Relaxed structures: Fm-3m Al(111) on Pnma BiCuS2(001)

7 cells of Al(111) on 2 of BiCuS2(001), with [2-31] along [1-10]; the film is strained by +4.6% and −4.1% in the plane and +0.3% along its normal. The learned potential PET-MAD placed the film on the substrate, for up to three pairs of terminations. DFT then relaxed up to 6 Å on each side of the interface, with the rest of the substrate held and the rest of the film rigid, and the same atoms of each slab alone.

The interface (Al42Bi16Cu16S32), relaxed in r2SCAN+rVV10:
106
Lattice="3.8918 6.1787 0 -3.8918 6.1787 0 0 0 53.76" pbc="T T F"
S -0.973 5.334 6.628
S 2.918 5.334 6.628
Cu -0.971 7.437 7.323
Cu 2.921 7.437 7.323
S 0.976 2.244 7.803
S 0.976 8.422 7.803
Bi -2.92 4.765 8.326
Bi 0.972 4.765 8.326
Bi -0.976 7.648 10.304
Bi 2.916 7.648 10.304
S -0.973 3.982 10.78
S -0.973 10.161 10.78
Cu -2.919 4.657 11.841
Cu 0.973 4.657 11.841
S -2.919 6.933 11.956
S 0.973 6.933 11.956
S 0.973 3.844 13.973
S 0.973 10.022 13.973
Cu 0.973 1.568 14.088
Cu 0.973 7.747 14.088
S -0.973 7.033 15.138
S 2.919 7.033 15.138
Bi -0.973 4.52 15.671
Bi -0.973 10.699 15.671
Bi 0.973 1.659 17.45
Bi 0.973 7.837 17.45
S -2.919 5.324 17.983
S 0.973 5.324 17.983
Cu -0.973 4.611 19.033
Cu -0.973 10.789 19.033
S -0.973 2.335 19.148
S -0.973 8.514 19.148
S -0.973 5.424 21.165
S 2.919 5.424 21.165
Cu -0.973 7.7 21.28
Cu 2.919 7.7 21.28
S 0.973 2.235 22.331
S 0.973 8.414 22.331
Bi -2.919 4.748 22.863
Bi 0.973 4.748 22.863
Bi -0.973 7.609 24.642
Bi 2.919 7.609 24.642
S -0.973 3.944 25.175
S -0.973 10.122 25.175
Cu -2.919 4.657 26.226
Cu 0.973 4.657 26.226
S -2.919 6.933 26.34
S 0.973 6.933 26.34
S 0.973 3.844 28.357
S 0.973 10.022 28.357
Cu 0.973 1.568 28.472
Cu 0.973 7.747 28.472
S 2.888 6.87 29.332
S -0.987 7.128 29.549
Bi -0.962 4.628 30.052
Bi -0.961 10.537 30.089
Bi 1.825 7.866 31.61
Bi 1.036 1.86 31.905
S -2.742 5.49 32.473
S 1.229 5.468 32.467
Cu 3.148 5.037 33.795
Cu -0.816 5.444 33.767
S -0.58 8.679 33.807
S -0.437 2.996 34.184
Al -0.475 7.137 35.632
Al -2.723 5.409 35.661
Al 2.288 6.268 35.829
Al 1.663 8.894 35.786
Al 0.648 1.808 35.944
Al 0.137 4.57 35.906
Al -1.051 9.831 35.858
Al 1.197 3.316 38.132
Al -1.576 4.215 38.057
Al 0.657 5.99 38.137
Al -2.08 6.832 38.116
Al 2.869 7.757 38.105
Al 0.089 8.614 38.073
Al -0.434 11.292 38.118
Al 0.106 0.414 40.42
Al -0.45 3.062 40.42
Al 1.774 4.827 40.42
Al -1.006 5.71 40.42
Al 1.218 7.475 40.42
Al -1.562 8.358 40.42
Al 0.662 10.123 40.42
Al 0.662 1.885 42.723
Al 0.106 4.533 42.723
Al -2.674 5.415 42.723
Al 2.33 6.298 42.723
Al -0.45 7.181 42.723
Al 1.774 8.946 42.723
Al -1.006 9.829 42.723
Al -0.952 1.623 45.016
Al 1.271 3.388 45.016
Al -1.508 4.271 45.016
Al 0.715 6.036 45.016
Al -2.064 6.919 45.016
Al 0.159 8.684 45.016
Al -0.396 11.332 45.016
Al 0.198 0.451 47.336
Al -0.358 3.099 47.336
Al 1.866 4.864 47.336
Al -0.914 5.747 47.336
Al 1.31 7.513 47.336
Al -1.47 8.395 47.336
Al 0.754 10.161 47.336

The strained slab of Fm-3m Al(111) alone (Al42), relaxed in r2SCAN+rVV10:
42
Lattice="3.8918 6.1787 0 -3.8918 6.1787 0 0 0 25.6" pbc="T T F"
Al 0.367 1.522 7.04
Al -0.187 4.168 7.042
Al -2.968 5.055 7.039
Al 2.036 5.936 7.042
Al -0.742 6.816 7.039
Al 1.481 8.582 7.038
Al -1.297 9.466 7.039
Al 0.973 3.009 9.357
Al -1.807 3.889 9.356
Al 0.417 5.653 9.358
Al -2.361 6.539 9.355
Al 2.641 7.422 9.357
Al -0.138 8.305 9.357
Al -0.694 10.953 9.356
Al -0.649 2.743 11.646
Al 1.575 4.509 11.646
Al -1.205 5.391 11.646
Al 3.799 6.274 11.646
Al 1.019 7.157 11.646
Al -1.761 8.039 11.646
Al 0.463 9.805 11.646
Al 0.463 1.566 13.949
Al -0.093 4.214 13.949
Al -2.873 5.097 13.949
Al 2.131 5.98 13.949
Al -0.649 6.862 13.949
Al 1.575 8.628 13.949
Al -1.205 9.51 13.949
Al 1.073 3.07 16.241
Al -1.707 3.953 16.241
Al 0.517 5.718 16.241
Al -2.263 6.601 16.241
Al 2.74 7.483 16.241
Al -0.039 8.366 16.241
Al -0.595 11.014 16.241
Al -0.001 0.133 18.562
Al -0.557 2.781 18.562
Al 1.667 4.546 18.562
Al -1.113 5.429 18.562
Al 1.111 7.194 18.562
Al -1.669 8.077 18.562
Al 0.555 9.842 18.562
